Relaxed structures: Cmc21 MoP2(010) on P63mc AlN(11-20)

5 cells of MoP2(010) on 3 of AlN(11-20), with [001] along [0001]; the film is strained by +2.1% and −0.4% in the plane and −0.3% along its normal. The learned potential PET-MAD placed the film on the substrate, for up to three pairs of terminations. DFT then relaxed up to 6 Å on each side of the interface, with the rest of the substrate held and the rest of the film rigid, and the same atoms of each slab alone.

The interface (72 Al, 30 Mo, 72 N and 60 P atoms), relaxed in r2SCAN+rVV10:
234
Lattice="4.9718 0 0 0 16.1163 0 0 0 48" pbc="T T F"
N 3.107 0.896 6.926
N 0.623 4.478 6.928
N 3.107 6.269 6.926
N 0.623 9.85 6.928
N 3.107 11.641 6.926
N 0.623 15.223 6.928
Al 4.869 0.734 7.098
Al 2.385 4.64 7.095
Al 4.869 6.106 7.098
Al 2.385 10.012 7.095
Al 4.869 11.478 7.098
Al 2.385 15.384 7.095
N 0.591 1.79 8.447
Al 2.488 1.804 8.41
Al 0.001 3.568 8.409
N 3.077 3.582 8.445
N 0.591 7.162 8.447
Al 2.488 7.176 8.41
Al 0.001 8.94 8.409
N 3.077 8.954 8.445
N 0.591 12.534 8.447
Al 2.488 12.548 8.41
Al 0.001 14.312 8.409
N 3.077 14.327 8.445
N 3.063 0.905 10.002
Al 4.963 0.891 10.022
N 0.577 4.468 10.002
Al 2.478 4.482 10.021
N 3.063 6.277 10.002
Al 4.963 6.263 10.022
N 0.577 9.84 10.002
Al 2.478 9.854 10.021
N 3.063 11.649 10.002
Al 4.963 11.635 10.022
N 0.577 15.212 10.002
Al 2.478 15.226 10.021
N 0.582 1.79 11.555
Al 2.478 1.794 11.557
N 3.068 3.582 11.554
Al 4.963 3.579 11.557
N 0.582 7.162 11.555
Al 2.478 7.166 11.557
N 3.068 8.954 11.554
Al 4.963 8.951 11.557
N 0.582 12.534 11.555
Al 2.478 12.538 11.557
N 3.068 14.326 11.554
Al 4.963 14.323 11.557
N 3.066 0.895 13.103
Al 4.963 0.895 13.103
N 0.58 4.477 13.103
Al 2.478 4.477 13.103
N 3.066 6.267 13.103
Al 4.963 6.267 13.103
N 0.58 9.849 13.103
Al 2.478 9.849 13.103
N 3.066 11.64 13.103
Al 4.963 11.64 13.103
N 0.58 15.221 13.103
Al 2.478 15.221 13.103
N 0.58 1.791 14.654
Al 2.478 1.791 14.654
N 3.066 3.581 14.654
Al 4.963 3.581 14.654
N 0.58 7.163 14.654
Al 2.478 7.163 14.654
N 3.066 8.954 14.654
Al 4.963 8.954 14.654
N 0.58 12.535 14.654
Al 2.478 12.535 14.654
N 3.066 14.326 14.654
Al 4.963 14.326 14.654
N 3.066 0.895 16.205
Al 4.963 0.895 16.205
N 0.58 4.477 16.205
Al 2.478 4.477 16.205
N 3.066 6.267 16.205
Al 4.963 6.267 16.205
N 0.58 9.849 16.205
Al 2.478 9.849 16.205
N 3.066 11.64 16.205
Al 4.963 11.64 16.205
N 0.58 15.221 16.205
Al 2.478 15.221 16.205
N 0.58 1.791 17.756
Al 2.478 1.791 17.756
N 3.066 3.581 17.756
Al 4.963 3.581 17.756
N 0.58 7.163 17.756
Al 2.478 7.163 17.756
N 3.066 8.954 17.756
Al 4.963 8.954 17.756
N 0.58 12.535 17.756
Al 2.478 12.535 17.756
N 3.066 14.326 17.756
Al 4.963 14.326 17.756
N 3.063 0.905 19.341
Al 4.967 0.895 19.333
N 0.58 4.457 19.311
Al 2.48 4.455 19.324
N 3.069 6.246 19.305
Al 4.965 6.25 19.29
N 0.585 9.876 19.269
Al 2.474 9.869 19.273
N 3.064 11.663 19.321
Al 4.962 11.658 19.316
N 0.581 15.22 19.304
Al 2.48 15.224 19.323
Al 4.955 3.546 20.849
N 0.596 7.168 20.828
N 3.076 8.941 20.754
Al 4.954 8.95 20.771
N 0.577 1.764 20.925
Al 2.483 1.765 20.938
N 3.064 3.556 20.884
Al 2.499 7.159 20.86
N 0.574 12.544 20.898
Al 2.48 12.554 20.889
Al 4.957 14.345 20.855
N 3.061 14.351 20.89
N 0.598 4.486 22.346
Al 4.961 6.22 22.304
N 0.608 9.826 22.302
Al 2.487 9.804 22.329
N 3.097 6.22 22.404
N 3.063 11.593 22.413
Al 4.943 11.57 22.402
N 0.59 15.245 22.395
Al 4.965 0.916 22.52
Al 2.475 4.462 22.452
Al 2.479 15.204 22.517
N 3.069 0.905 22.558
N 3.12 8.822 23.664
Al 4.918 8.792 23.678
Al 4.9 14.283 23.827
Al 4.871 3.82 23.894
N 0.673 6.954 23.913
N 3.073 14.156 23.933
N 0.642 2.03 24.016
N 3.058 3.653 24.018
Al 2.581 7.165 24.006
Al 2.529 12.423 24.016
N 0.605 12.471 23.997
Al 2.585 1.849 24.174
P 0.06 6.188 25.355
P 0.149 2.226 25.646
P 4.965 12.252 25.611
P 0.111 15.56 25.689
P 0.09 9.256 25.83
Mo 3.682 4.185 26.498
P 1.748 5.889 26.746
Mo 3.597 1 26.824
Mo 3.602 7.425 26.781
Mo 3.609 13.932 26.768
P 1.817 2.594 26.912
Mo 3.577 10.827 26.851
P 1.696 12.336 26.927
P 1.795 9.097 27.009
P 1.748 15.536 27
P 4.205 5.804 28.434
P 4.221 2.691 28.474
P 4.215 9.078 28.58
P 4.182 12.356 28.567
P 4.217 15.501 28.587
Mo 1.134 4.252 28.662
Mo 1.133 7.437 28.741
Mo 1.141 1.041 28.779
Mo 1.111 10.734 28.78
Mo 1.114 13.921 28.785
P 2.631 2.673 29.947
P 2.631 5.83 29.922
P 2.593 9.078 29.982
P 2.595 12.321 30.006
P 2.605 15.539 30
P 0.14 1.019 31.063
P 0.14 4.242 31.063
P 0.14 7.465 31.063
P 0.14 10.689 31.063
P 0.14 13.912 31.063
Mo 3.62 2.652 32.262
Mo 3.62 5.875 32.262
Mo 3.62 9.098 32.262
Mo 3.62 12.321 32.262
Mo 3.62 15.545 32.262
P 1.731 1.048 32.531
P 1.731 4.271 32.531
P 1.731 7.494 32.531
P 1.731 10.718 32.531
P 1.731 13.941 32.531
P 4.216 1.048 34.066
P 4.216 4.271 34.066
P 4.216 7.494 34.066
P 4.216 10.717 34.066
P 4.216 13.941 34.066
Mo 1.133 2.649 34.337
Mo 1.133 5.872 34.337
Mo 1.133 9.096 34.337
Mo 1.133 12.319 34.337
Mo 1.133 15.542 34.337
P 2.628 1.02 35.534
P 2.628 4.243 35.534
P 2.628 7.467 35.534
P 2.628 10.69 35.534
P 2.628 13.913 35.534
P 0.122 2.639 36.628
P 0.122 5.862 36.628
P 0.122 9.085 36.628
P 0.122 12.308 36.628
P 0.122 15.532 36.628
Mo 3.62 1.027 37.831
Mo 3.62 4.25 37.831
Mo 3.62 7.474 37.831
Mo 3.62 10.697 37.831
Mo 3.62 13.92 37.831
P 1.726 2.639 38.062
P 1.726 5.862 38.062
P 1.726 9.086 38.062
P 1.726 12.309 38.062
P 1.726 15.532 38.062
P 4.203 2.637 39.724
P 4.203 5.86 39.724
P 4.203 9.084 39.724
P 4.203 12.307 39.724
P 4.203 15.53 39.724
Mo 1.149 1.03 39.775
Mo 1.149 4.253 39.775
Mo 1.149 7.476 39.775
Mo 1.149 10.699 39.775
Mo 1.149 13.923 39.775
P 2.509 2.633 41.11
P 2.509 5.856 41.11
P 2.509 9.079 41.11
P 2.509 12.303 41.11
P 2.509 15.526 41.11

The strained slab of Cmc21 MoP2(010) alone (30 Mo and 60 P atoms), relaxed in r2SCAN+rVV10:
90
Lattice="4.9718 0 0 0 16.1163 0 0 0 28.8" pbc="T T F"
P 0.051 2.63 6.596
P 0.051 5.853 6.596
P 0.051 9.076 6.596
P 0.051 12.3 6.596
P 0.051 15.523 6.596
Mo 3.647 1.018 7.865
Mo 3.647 4.242 7.865
Mo 3.647 7.465 7.865
Mo 3.647 10.688 7.865
Mo 3.647 13.911 7.865
P 1.715 2.631 8.022
P 1.715 5.854 8.022
P 1.715 9.077 8.022
P 1.715 12.3 8.022
P 1.715 15.524 8.022
P 4.196 2.63 9.636
P 4.196 5.853 9.636
P 4.196 9.076 9.636
P 4.196 12.3 9.636
P 4.196 15.523 9.636
Mo 1.123 1.018 9.847
Mo 1.123 4.241 9.847
Mo 1.123 7.464 9.847
Mo 1.123 10.688 9.847
Mo 1.123 13.911 9.847
P 2.607 2.631 11.074
P 2.607 5.854 11.074
P 2.607 9.077 11.074
P 2.607 12.301 11.074
P 2.607 15.524 11.074
P 0.14 1.008 12.162
P 0.14 4.231 12.162
P 0.14 7.455 12.162
P 0.14 10.678 12.162
P 0.14 13.901 12.162
Mo 3.619 2.641 13.36
Mo 3.619 5.864 13.36
Mo 3.619 9.087 13.36
Mo 3.619 12.311 13.36
Mo 3.619 15.534 13.36
P 1.73 1.037 13.63
P 1.73 4.26 13.63
P 1.73 7.484 13.63
P 1.73 10.707 13.63
P 1.73 13.93 13.63
P 4.215 1.037 15.165
P 4.215 4.26 15.165
P 4.215 7.484 15.165
P 4.215 10.707 15.165
P 4.215 13.93 15.165
Mo 1.132 2.639 15.436
Mo 1.132 5.862 15.436
Mo 1.132 9.085 15.436
Mo 1.132 12.308 15.436
Mo 1.132 15.531 15.436
P 2.627 1.01 16.633
P 2.627 4.233 16.633
P 2.627 7.456 16.633
P 2.627 10.679 16.633
P 2.627 13.903 16.633
P 0.121 2.628 17.727
P 0.121 5.851 17.727
P 0.121 9.074 17.727
P 0.121 12.298 17.727
P 0.121 15.521 17.727
Mo 3.619 1.016 18.929
Mo 3.619 4.24 18.929
Mo 3.619 7.463 18.929
Mo 3.619 10.686 18.929
Mo 3.619 13.909 18.929
P 1.725 2.628 19.161
P 1.725 5.852 19.161
P 1.725 9.075 19.161
P 1.725 12.298 19.161
P 1.725 15.521 19.161
P 4.202 2.626 20.823
P 4.202 5.85 20.823
P 4.202 9.073 20.823
P 4.202 12.296 20.823
P 4.202 15.519 20.823
Mo 1.148 1.019 20.874
Mo 1.148 4.242 20.874
Mo 1.148 7.465 20.874
Mo 1.148 10.689 20.874
Mo 1.148 13.912 20.874
P 2.508 2.622 22.209
P 2.508 5.845 22.209
P 2.508 9.069 22.209
P 2.508 12.292 22.209
P 2.508 15.515 22.209
